Relaxed structures from a DFT study of Zn at the coincidence interface of Rh(111) with Ti-terminated TiN(111)

They can include metastable forms and reference structures, such as a clean host or a free molecule. Learned potentials proposed many of the starting structures, and made any amorphous part.

A periodic cell (N39Rh95Ti52Zn), relaxed in r2SCAN with the first 42 atoms held:
187
Lattice="10.7495 0 0 -5.3747 9.3093 0 5.3747 -3.1031 22.6404" pbc="T T T"
N -0.007 6.211 18.443
N 8.236 -2.382 18.465
N 11.131 -1.672 18.489
N 14.062 -0.972 18.465
N 6.213 -0.243 18.474
N 9.096 0.505 18.489
N 11.999 1.18 18.489
N 4.157 1.887 18.52
N 7.029 2.67 18.52
N 9.928 3.368 18.465
N 2.043 4.051 18.474
N 4.915 4.766 18.52
N 7.847 5.515 18.474
Ti 10.742 0.004 19.644
Ti 12.8 -2.107 19.669
Ti 4.987 -1.451 19.657
Ti 7.885 -0.723 19.669
Ti 2.906 0.68 19.663
Ti 5.868 1.402 19.665
Ti 8.7 2.19 19.663
Ti 11.541 2.843 19.669
Ti 3.639 3.527 19.665
Ti 6.594 4.395 19.665
Ti 9.505 5.058 19.657
Ti 1.61 5.716 19.657
Ti 4.495 6.453 19.663
Rh 3.951 -0.752 21.787
Rh 6.628 -0.761 21.791
Rh 9.431 -0.79 21.755
Rh 12.085 -0.733 21.755
Rh 8.003 1.464 21.804
Rh 10.709 1.537 21.755
Rh 2.626 1.647 21.804
Rh 9.418 3.81 21.787
Rh 1.387 3.95 21.791
Rh 8.087 6.134 21.791
Rh -0.007 6.211 21.763
Rh 5.473 6.212 21.804
Rh 2.733 6.264 21.787
Rh 5.28 1.582 21.918
Rh 6.732 3.795 21.918
Rh 4.089 3.946 21.918
Rh -0.028 1.54 1.42
Rh 8.065 1.532 1.407
Rh 2.663 1.558 1.413
Rh 5.39 1.552 1.404
Rh 1.3 3.858 1.437
Rh 4.016 3.864 1.403
Rh 6.703 3.895 1.41
Rh 2.707 6.175 1.445
Rh 5.383 6.224 1.409
Rh -2.69 6.257 1.443
Rh 1.379 8.513 1.438
Rh 4.049 8.52 1.422
Rh -4.034 8.563 1.421
Rh -1.33 8.573 1.444
Rh -1.384 3.874 1.451
Rh -0.002 6.21 1.48
Rh 1.338 0.784 3.611
Rh 4.03 0.793 3.613
Rh 6.716 0.774 3.611
Rh 9.399 0.769 3.614
Rh -0.024 3.098 3.612
Rh 2.683 3.1 3.611
Rh 5.374 3.107 3.596
Rh 8.042 3.1 3.613
Rh -1.358 5.434 3.626
Rh 1.345 5.419 3.628
Rh 4.037 5.42 3.615
Rh 6.713 5.436 3.611
Rh 2.698 7.747 3.619
Rh -2.688 7.772 3.614
Rh 0.005 7.768 3.627
Rh 5.379 7.76 3.614
Rh 2.687 0.007 5.806
Rh 5.383 0.01 5.803
Rh 8.074 0.005 5.804
Rh 10.751 0.002 5.813
Rh 1.337 2.312 5.8
Rh 4.027 2.316 5.807
Rh 6.714 2.336 5.799
Rh 9.4 2.332 5.8
Rh -0.013 4.641 5.79
Rh 2.682 4.628 5.803
Rh 5.364 4.648 5.8
Rh 8.043 4.666 5.801
Rh -1.353 6.995 5.791
Rh 1.351 6.976 5.794
Rh 4.031 6.976 5.808
Rh 6.708 6.993 5.8
Rh 0.001 6.2 7.939
Rh 4.081 -0.77 7.976
Rh 6.757 -0.773 7.976
Rh 9.414 -0.797 8.012
Rh 12.089 -0.77 8.009
Zn 2.693 1.521 8.043
Rh 5.407 1.554 7.997
Rh 8.052 1.569 8.007
Rh 10.71 1.552 8.006
Rh 1.321 3.844 7.971
Rh 4.027 3.852 7.989
Rh 6.689 3.887 7.993
Rh 9.366 3.896 7.978
Rh 2.685 6.151 7.985
Rh 5.361 6.183 8.01
Rh 8.039 6.244 7.97
Rh -1.36 5.515 10.135
Rh 0.094 7.724 10.149
Rh -0.093 3.094 10.248
Rh 1.286 5.36 10.152
Rh 2.743 7.664 10.248
Rh 9.403 0.732 10.301
Rh 1.302 0.786 10.309
Rh 4.133 0.757 10.288
Rh 6.798 0.753 10.277
Rh 2.648 3.022 10.284
Rh 5.371 3.096 10.293
Rh 8.033 3.176 10.258
Rh 3.984 5.357 10.273
Rh 6.704 5.501 10.264
Rh 5.401 7.771 10.302
Rh -2.636 7.857 10.252
Ti 4.866 -1.387 12.393
Ti 7.827 -0.67 12.395
Ti 10.746 0.009 12.408
Ti 2.847 0.742 12.384
Ti 5.747 1.458 12.404
Ti 8.68 2.117 12.385
Ti 0.86 2.869 12.402
Ti 3.747 3.608 12.401
Ti 6.602 4.262 12.397
Ti 9.513 4.928 12.39
Ti 1.716 5.799 12.395
Ti 4.566 6.478 12.388
Ti 7.409 7.132 12.392
N 0.442 4.556 13.539
N -1.672 6.652 13.535
N 1.201 7.436 13.54
N 9.486 -1.168 13.565
N 12.389 -0.494 13.567
N 4.521 0.256 13.585
N 7.422 0.982 13.592
N 10.351 1.684 13.567
N 2.496 2.397 13.596
N 5.364 3.11 13.613
N 8.26 3.805 13.58
N 3.313 5.272 13.583
N 6.18 5.952 13.589
Ti -0.012 6.213 14.742
Ti 11.143 -1.671 14.789
Ti 3.288 -0.957 14.773
Ti 6.188 -0.225 14.775
Ti 9.089 0.498 14.787
Ti 11.993 1.192 14.79
Ti 4.13 1.911 14.785
Ti 7.022 2.641 14.784
Ti 9.925 3.346 14.774
Ti 2.067 4.069 14.772
Ti 4.944 4.778 14.785
Ti 7.843 5.486 14.77
Ti 2.882 6.943 14.775
N 12.802 -2.152 16.023
N 4.95 -1.429 16.013
N 7.843 -0.699 16.024
N 10.742 0.006 16.028
N 2.891 0.712 16.034
N 5.783 1.441 16.044
N 8.681 2.163 16.033
N 11.579 2.869 16.024
N 3.714 3.583 16.045
N 6.603 4.303 16.044
N 9.504 5.018 16.012
N 1.644 5.739 16.013
N 4.529 6.452 16.033
Ti 6.601 -1.898 17.273
Ti 9.49 -1.18 17.266
Ti 12.395 -0.486 17.267
Ti 4.547 0.237 17.287
Ti 7.445 0.97 17.284
Ti 10.339 1.683 17.267
Ti 2.476 2.378 17.284
Ti 5.368 3.108 17.315
Ti 8.264 3.835 17.285
Ti 0.415 4.543 17.273
Ti 3.291 5.254 17.286
Ti 6.181 5.976 17.282
Ti 9.086 6.68 17.271

A periodic cell (N39Rh95Ti52Zn), relaxed in r2SCAN with the first 42 atoms held:
187
Lattice="10.7495 0 0 -5.3747 9.3093 0 5.3747 -3.1031 22.6404" pbc="T T T"
N -0.007 6.211 18.443
N 8.236 -2.382 18.465
N 11.131 -1.672 18.489
N 14.062 -0.972 18.465
N 6.213 -0.243 18.474
N 9.096 0.505 18.489
N 11.999 1.18 18.489
N 4.157 1.887 18.52
N 7.029 2.67 18.52
N 9.928 3.368 18.465
N 2.043 4.051 18.474
N 4.915 4.766 18.52
N 7.847 5.515 18.474
Ti 10.742 0.004 19.644
Ti 12.8 -2.107 19.669
Ti 4.987 -1.451 19.657
Ti 7.885 -0.723 19.669
Ti 2.906 0.68 19.663
Ti 5.868 1.402 19.665
Ti 8.7 2.19 19.663
Ti 11.541 2.843 19.669
Ti 3.639 3.527 19.665
Ti 6.594 4.395 19.665
Ti 9.505 5.058 19.657
Ti 1.61 5.716 19.657
Ti 4.495 6.453 19.663
Rh 3.951 -0.752 21.787
Rh 6.628 -0.761 21.791
Rh 9.431 -0.79 21.755
Rh 12.085 -0.733 21.755
Rh 8.003 1.464 21.804
Rh 10.709 1.537 21.755
Rh 2.626 1.647 21.804
Rh 9.418 3.81 21.787
Rh 1.387 3.95 21.791
Rh 8.087 6.134 21.791
Rh -0.007 6.211 21.763
Rh 5.473 6.212 21.804
Rh 2.733 6.264 21.787
Rh 5.28 1.582 21.918
Rh 6.732 3.795 21.918
Rh 4.089 3.946 21.918
Rh -0.029 1.544 1.419
Rh 8.064 1.537 1.406
Rh 2.661 1.558 1.415
Rh 5.392 1.553 1.41
Rh -1.39 3.877 1.444
Rh 1.297 3.861 1.438
Rh 4.016 3.869 1.411
Rh 6.706 3.901 1.404
Rh 2.706 6.178 1.444
Rh 5.384 6.225 1.408
Rh -2.692 6.256 1.437
Rh 1.379 8.513 1.437
Rh 4.048 8.522 1.425
Rh -4.035 8.563 1.421
Rh -1.333 8.573 1.444
Rh -0.005 6.211 1.48
Rh 1.338 0.788 3.607
Rh 4.03 0.792 3.613
Rh 6.713 0.779 3.604
Rh 9.397 0.769 3.61
Rh -0.022 3.098 3.619
Rh 2.68 3.104 3.612
Rh 5.371 3.105 3.606
Rh 8.043 3.101 3.613
Rh -1.36 5.436 3.624
Rh 1.342 5.423 3.626
Rh 4.038 5.418 3.605
Rh 6.712 5.438 3.612
Rh -2.692 7.778 3.62
Rh 0.005 7.767 3.627
Rh 2.699 7.75 3.618
Rh 5.377 7.761 3.614
Rh 2.681 0.006 5.802
Rh 5.389 0.011 5.797
Rh 8.073 0.004 5.8
Rh 10.739 0.002 5.808
Rh 1.335 2.31 5.802
Rh 4.029 2.321 5.807
Rh 6.715 2.332 5.799
Rh 9.397 2.325 5.806
Rh -0.011 4.649 5.792
Rh 2.685 4.641 5.795
Rh 5.358 4.657 5.801
Rh 8.041 4.665 5.798
Rh -1.351 6.996 5.793
Rh 1.357 6.984 5.796
Rh 4.028 6.983 5.808
Rh 6.696 6.997 5.808
Rh 0.001 6.206 7.938
Rh 4.07 -0.752 7.98
Rh 6.751 -0.77 7.968
Zn 9.419 -0.788 8.048
Rh 12.109 -0.763 8.012
Rh 2.697 1.543 8.005
Rh 5.398 1.561 7.995
Rh 8.047 1.585 8.005
Rh 10.732 1.563 8.006
Rh 1.328 3.841 7.973
Rh 4.025 3.856 7.994
Rh 6.694 3.892 7.996
Rh 9.365 3.9 7.978
Rh 2.677 6.149 7.979
Rh 5.365 6.18 8.007
Rh 8.034 6.24 7.971
Rh 1.28 5.36 10.149
Rh -1.361 5.51 10.131
Rh 0.09 7.722 10.146
Rh 6.794 0.747 10.265
Rh 9.393 0.741 10.308
Rh 1.297 0.784 10.299
Rh 4.114 0.757 10.262
Rh 2.634 3.043 10.263
Rh -0.109 3.1 10.255
Rh 5.374 3.101 10.289
Rh 8.029 3.176 10.268
Rh 3.99 5.372 10.264
Rh 6.709 5.5 10.27
Rh 2.741 7.659 10.276
Rh -2.632 7.841 10.253
Rh 5.425 7.766 10.333
Ti 4.865 -1.388 12.391
Ti 7.829 -0.667 12.397
Ti 10.74 0.001 12.417
Ti 2.85 0.736 12.382
Ti 5.749 1.461 12.397
Ti 8.691 2.111 12.385
Ti 0.865 2.87 12.393
Ti 3.75 3.605 12.396
Ti 6.605 4.262 12.399
Ti 9.511 4.93 12.392
Ti 1.713 5.798 12.397
Ti 4.558 6.473 12.401
Ti 7.403 7.133 12.396
N 0.441 4.555 13.536
N -1.672 6.652 13.534
N 1.201 7.436 13.539
N 9.484 -1.17 13.572
N 12.387 -0.493 13.568
N 4.521 0.256 13.582
N 7.422 0.983 13.591
N 10.355 1.683 13.567
N 2.498 2.394 13.59
N 5.366 3.108 13.611
N 8.261 3.804 13.58
N 3.313 5.268 13.584
N 6.179 5.952 13.59
Ti -0.014 6.213 14.744
Ti 11.144 -1.672 14.793
Ti 3.289 -0.958 14.771
Ti 6.185 -0.225 14.772
Ti 9.088 0.497 14.792
Ti 11.994 1.193 14.791
Ti 4.132 1.91 14.782
Ti 7.023 2.641 14.784
Ti 9.928 3.346 14.773
Ti 2.069 4.068 14.769
Ti 4.944 4.776 14.786
Ti 7.841 5.486 14.772
Ti 2.88 6.943 14.776
N 12.802 -2.152 16.024
N 4.95 -1.429 16.014
N 7.842 -0.699 16.025
N 10.742 0.006 16.029
N 2.891 0.712 16.033
N 5.782 1.441 16.044
N 8.681 2.163 16.033
N 11.58 2.869 16.023
N 3.714 3.582 16.044
N 6.603 4.303 16.044
N 9.504 5.017 16.013
N 1.643 5.738 16.013
N 4.528 6.451 16.034
Ti 6.601 -1.899 17.273
Ti 9.491 -1.18 17.267
Ti 12.395 -0.486 17.267
Ti 4.546 0.236 17.285
Ti 7.444 0.97 17.284
Ti 10.34 1.683 17.267
Ti 2.476 2.378 17.282
Ti 5.368 3.108 17.314
Ti 8.265 3.835 17.284
Ti 0.415 4.543 17.272
Ti 3.29 5.254 17.287
Ti 6.182 5.975 17.284
Ti 9.086 6.68 17.271

A periodic cell (N39Rh95Ti52Zn), relaxed in r2SCAN with the first 42 atoms held:
187
Lattice="10.7495 0 0 -5.3747 9.3093 0 5.3747 -3.1031 22.6404" pbc="T T T"
N -0.007 6.211 18.443
N 8.236 -2.382 18.465
N 11.131 -1.672 18.489
N 14.062 -0.972 18.465
N 6.213 -0.243 18.474
N 9.096 0.505 18.489
N 11.999 1.18 18.489
N 4.157 1.887 18.52
N 7.029 2.67 18.52
N 9.928 3.368 18.465
N 2.043 4.051 18.474
N 4.915 4.766 18.52
N 7.847 5.515 18.474
Ti 10.742 0.004 19.644
Ti 12.8 -2.107 19.669
Ti 4.987 -1.451 19.657
Ti 7.885 -0.723 19.669
Ti 2.906 0.68 19.663
Ti 5.868 1.402 19.665
Ti 8.7 2.19 19.663
Ti 11.541 2.843 19.669
Ti 3.639 3.527 19.665
Ti 6.594 4.395 19.665
Ti 9.505 5.058 19.657
Ti 1.61 5.716 19.657
Ti 4.495 6.453 19.663
Rh 3.951 -0.752 21.787
Rh 6.628 -0.761 21.791
Rh 9.431 -0.79 21.755
Rh 12.085 -0.733 21.755
Rh 8.003 1.464 21.804
Rh 10.709 1.537 21.755
Rh 2.626 1.647 21.804
Rh 9.418 3.81 21.787
Rh 1.387 3.95 21.791
Rh 8.087 6.134 21.791
Rh -0.007 6.211 21.763
Rh 5.473 6.212 21.804
Rh 2.733 6.264 21.787
Rh 5.28 1.582 21.918
Rh 6.732 3.795 21.918
Rh 4.089 3.946 21.918
Rh -0.033 1.55 1.42
Rh 8.06 1.542 1.407
Rh 2.659 1.565 1.409
Rh 5.385 1.56 1.405
Rh -1.395 3.881 1.445
Rh 1.294 3.866 1.438
Rh 4.012 3.872 1.405
Rh 6.701 3.905 1.405
Rh 2.703 6.182 1.446
Rh 5.38 6.23 1.409
Rh -2.696 6.26 1.437
Rh 1.376 8.519 1.437
Rh 4.045 8.528 1.422
Rh -4.038 8.569 1.422
Rh -1.337 8.58 1.443
Rh -0.008 6.215 1.48
Rh 1.329 0.793 3.609
Rh 4.024 0.801 3.611
Rh 6.711 0.785 3.606
Rh 9.391 0.781 3.61
Rh -0.026 3.108 3.619
Rh 2.675 3.113 3.609
Rh 5.361 3.115 3.604
Rh 8.036 3.113 3.612
Rh -1.366 5.447 3.626
Rh 1.337 5.432 3.626
Rh 4.031 5.432 3.614
Rh 6.704 5.447 3.61
Rh -2.698 7.787 3.614
Rh -0.001 7.777 3.621
Rh 2.692 7.758 3.619
Rh 5.371 7.77 3.613
Rh 2.677 0.017 5.799
Rh 5.38 0.022 5.793
Rh 8.065 0.02 5.801
Rh 10.736 0.015 5.811
Rh 1.319 2.331 5.792
Rh 4.021 2.332 5.804
Rh 6.714 2.349 5.793
Rh 9.388 2.346 5.803
Rh 2.672 4.649 5.801
Rh -0.023 4.661 5.792
Rh 5.353 4.666 5.805
Rh 8.034 4.677 5.797
Rh -1.361 7 5.779
Rh 1.342 6.993 5.792
Rh 4.02 6.992 5.806
Rh 6.695 7.007 5.805
Rh 4.056 -0.763 7.947
Rh -0.018 6.221 7.937
Rh 6.743 -0.753 7.969
Rh 9.4 -0.775 8.013
Rh 12.089 -0.743 8.015
Rh 2.67 1.565 7.987
Rh 5.391 1.574 7.985
Rh 8.04 1.592 8.007
Rh 10.712 1.571 8.008
Rh 1.31 3.86 7.973
Rh 4.014 3.86 7.998
Rh 6.681 3.908 7.993
Rh 9.348 3.923 7.986
Rh 2.672 6.175 7.98
Rh 5.347 6.206 8.008
Rh 8.022 6.256 7.972
Zn 4.114 0.818 10.078
Rh 1.264 5.394 10.147
Rh 0.088 7.761 10.149
Rh -1.381 5.57 10.156
Rh 2.737 -1.388 10.261
Rh 1.283 0.825 10.297
Rh 6.79 0.768 10.271
Rh 9.401 0.761 10.314
Rh -0.118 3.126 10.254
Rh 2.624 3.062 10.276
Rh 5.359 3.128 10.303
Rh 8.013 3.203 10.272
Rh 3.963 5.377 10.265
Rh 6.682 5.523 10.277
Rh 2.733 7.69 10.25
Rh 5.404 7.801 10.306
Ti 4.876 -1.426 12.396
Ti 7.831 -0.679 12.399
Ti 10.732 -0.002 12.419
Ti 2.813 0.721 12.416
Ti 5.783 1.467 12.405
Ti 8.688 2.119 12.391
Ti 0.859 2.861 12.396
Ti 3.755 3.6 12.403
Ti 6.613 4.262 12.411
Ti 9.518 4.92 12.392
Ti 1.725 5.781 12.4
Ti 4.572 6.47 12.39
Ti 7.412 7.123 12.396
N 4.526 0.25 13.536
N 0.447 4.547 13.543
N -1.671 6.642 13.545
N 1.21 7.422 13.543
N 9.484 -1.176 13.572
N 12.387 -0.494 13.567
N 7.426 0.98 13.597
N 10.35 1.679 13.573
N 2.499 2.389 13.591
N 5.371 3.106 13.617
N 8.266 3.802 13.59
N 3.32 5.264 13.59
N 6.184 5.951 13.597
Ti -0.007 6.205 14.748
Ti 11.148 -1.669 14.791
Ti 3.297 -0.956 14.767
Ti 6.175 -0.227 14.758
Ti 9.088 0.494 14.795
Ti 11.991 1.189 14.795
Ti 4.136 1.901 14.78
Ti 7.027 2.639 14.792
Ti 9.928 3.342 14.779
Ti 2.073 4.055 14.773
Ti 4.949 4.775 14.788
Ti 7.847 5.485 14.776
Ti 2.886 6.938 14.779
N 12.805 -2.151 16.024
N 4.952 -1.432 16.012
N 7.841 -0.702 16.022
N 10.741 0.003 16.032
N 2.894 0.709 16.031
N 5.783 1.437 16.042
N 8.682 2.161 16.036
N 11.581 2.867 16.027
N 3.717 3.578 16.044
N 6.606 4.301 16.047
N 9.506 5.015 16.016
N 1.647 5.733 16.014
N 4.531 6.449 16.035
Ti 6.603 -1.898 17.273
Ti 9.493 -1.183 17.27
Ti 12.396 -0.488 17.267
Ti 4.548 0.235 17.286
Ti 7.445 0.968 17.283
Ti 10.34 1.681 17.268
Ti 2.478 2.376 17.284
Ti 5.367 3.107 17.315
Ti 8.265 3.834 17.287
Ti 0.415 4.542 17.274
Ti 3.29 5.253 17.287
Ti 6.18 5.974 17.286
Ti 9.087 6.679 17.272

A slab (N39Rh95Ti52Zn, net moment 8.7 μB), relaxed in r2SCAN with the first 42 atoms held:
187
Lattice="10.7495 0 0 -5.3747 9.3093 0 0 0 33.36" pbc="T T F"
N -0.822 3.368 12.535
N 2.042 4.051 12.544
N -2.903 5.515 12.544
N -0.008 6.21 12.513
N 2.861 6.926 12.535
N -2.062 8.337 12.535
N 0.837 9.066 12.544
N 9.095 0.505 12.559
N 1.25 1.18 12.559
N 4.157 1.887 12.59
N 7.029 2.67 12.59
N 4.915 4.766 12.59
N 5.756 7.637 12.559
Ti 10.742 0.004 13.714
Ti 2.906 0.68 13.732
Ti 5.868 1.401 13.734
Ti 8.7 2.19 13.732
Ti 0.792 2.842 13.739
Ti 3.639 3.526 13.734
Ti 6.594 4.394 13.734
Ti -1.244 5.057 13.727
Ti 1.609 5.716 13.727
Ti 4.495 6.453 13.732
Ti -3.324 7.202 13.739
Ti -0.388 7.858 13.727
Ti 2.509 8.586 13.739
Rh -0.04 1.537 15.825
Rh -0.008 6.21 15.833
Rh 4.056 8.519 15.825
Rh -4.039 8.576 15.825
Rh 8.003 1.464 15.874
Rh 2.625 1.646 15.874
Rh -1.332 3.81 15.857
Rh 1.386 3.95 15.861
Rh -2.662 6.133 15.861
Rh 5.472 6.212 15.874
Rh 2.733 6.264 15.857
Rh 1.253 8.548 15.861
Rh -1.425 8.557 15.857
Rh 5.28 1.582 15.988
Rh 6.731 3.795 15.988
Rh 4.089 3.945 15.988
Ti 10.741 0.005 6.5
Ti 2.886 0.722 6.504
Ti 5.779 1.438 6.508
Ti 8.673 2.153 6.504
Ti 0.819 2.868 6.503
Ti 3.713 3.585 6.508
Ti 6.606 4.3 6.508
Ti -1.249 5.016 6.503
Ti 1.647 5.734 6.503
Ti 4.54 6.449 6.504
Ti -3.317 7.165 6.503
Ti -0.423 7.883 6.503
Ti 2.472 8.599 6.503
N 4.54 0.244 7.633
N 7.434 0.962 7.633
N -0.42 1.676 7.63
N 2.475 2.39 7.633
N 5.367 3.108 7.636
N 8.26 3.824 7.633
N 0.407 4.538 7.63
N 3.3 5.255 7.633
N 6.191 5.971 7.633
N -1.664 6.688 7.629
N 1.233 7.406 7.63
N 4.125 8.121 7.63
N -3.729 8.835 7.63
Ti 9.088 0.485 8.842
Ti 1.235 1.196 8.842
Ti -0.837 3.348 8.843
Ti 2.059 4.058 8.843
Ti -2.905 5.497 8.843
Ti -0.008 6.211 8.838
Ti 2.886 6.925 8.843
Ti 5.778 7.642 8.841
Ti -2.073 8.36 8.843
Ti 0.823 9.077 8.843
Ti 4.13 1.913 8.851
Ti 7.02 2.633 8.851
Ti 4.952 4.776 8.851
N 10.742 0.004 10.096
N 2.889 0.716 10.098
N 5.783 1.44 10.106
N 8.677 2.158 10.098
N 0.825 2.866 10.093
N 3.715 3.581 10.106
N 6.603 4.301 10.106
N -1.249 5.017 10.088
N 1.646 5.733 10.088
N 4.534 6.449 10.098
N -3.321 7.162 10.093
N -0.421 7.882 10.089
N 2.472 8.604 10.093
Ti -0.411 1.68 11.343
Ti 4.117 8.126 11.342
Ti -3.729 8.825 11.343
Ti 4.551 0.238 11.36
Ti 7.446 0.971 11.359
Ti 2.477 2.375 11.359
Ti 5.367 3.107 11.387
Ti 8.26 3.836 11.36
Ti 0.413 4.539 11.352
Ti 3.289 5.249 11.361
Ti 6.177 5.977 11.359
Ti -1.665 6.681 11.351
Ti 1.229 7.411 11.352
Rh 1.328 0.796 18.113
Rh 6.672 0.759 18.148
Rh 9.39 0.765 18.113
Rh 0.009 3.123 18.119
Rh 2.682 3.153 18.148
Rh -1.328 5.418 18.137
Rh 6.75 5.411 18.147
Rh -2.689 7.74 18.119
Rh -0.032 7.751 18.138
Rh 2.658 7.768 18.118
Rh 5.385 7.762 18.114
Rh 3.983 0.775 18.153
Rh 5.369 3.107 18.19
Rh 8.08 3.075 18.154
Rh 1.34 5.462 18.15
Rh 4.039 5.473 18.155
Rh 2.665 0 20.319
Rh 5.349 0.004 20.329
Rh 8.053 0.008 20.315
Rh 10.743 0.004 20.308
Rh 1.341 2.331 20.316
Rh 4.018 2.334 20.338
Rh 6.713 2.323 20.346
Rh 9.409 2.318 20.318
Rh 8.064 4.643 20.329
Rh 0.001 4.654 20.331
Rh 2.691 4.673 20.34
Rh 5.378 4.664 20.338
Rh -1.36 6.979 20.321
Rh 1.334 6.999 20.331
Rh 4.029 7.003 20.319
Rh 6.711 6.982 20.317
Rh -0.004 1.554 22.525
Rh 2.68 1.553 22.528
Rh 5.37 1.555 22.535
Rh 8.061 1.554 22.532
Rh -1.339 3.884 22.511
Rh 1.34 3.881 22.528
Rh 4.02 3.889 22.52
Rh 6.716 3.881 22.535
Rh -2.692 6.208 22.523
Rh -0.007 6.212 22.524
Rh 2.684 6.216 22.529
Rh 5.371 6.214 22.529
Rh -4.038 8.537 22.525
Rh -1.35 8.538 22.524
Rh 1.339 8.533 22.511
Rh 4.026 8.541 22.525
Rh 1.336 0.781 24.706
Rh 4.029 0.783 24.707
Rh 6.713 0.794 24.72
Rh 9.395 0.784 24.711
Rh -0.012 3.11 24.7
Rh 2.687 3.111 24.701
Rh 5.381 3.1 24.722
Rh 8.046 3.099 24.72
Rh -1.35 5.426 24.698
Rh 1.337 5.436 24.71
Rh 4.025 5.429 24.701
Rh 6.712 5.429 24.706
Rh -2.693 7.759 24.701
Rh -0.002 7.765 24.698
Rh 2.673 7.769 24.7
Rh 5.365 7.763 24.706
Rh 2.688 0.005 26.86
Rh 10.745 0.005 26.863
Rh -1.326 2.326 26.86
Rh 1.344 2.332 26.862
Rh 4.012 2.324 26.86
Rh -2.686 4.679 26.859
Rh -0.01 4.654 26.857
Rh 2.695 4.655 26.858
Rh 5.37 4.678 26.86
Rh -1.346 6.985 26.858
Rh 1.34 6.998 26.856
Rh 4.026 6.986 26.862
Rh 6.714 6.983 26.86
Rh -0.019 9.301 26.858
Rh 2.699 9.302 26.861
Zn 6.717 2.332 27
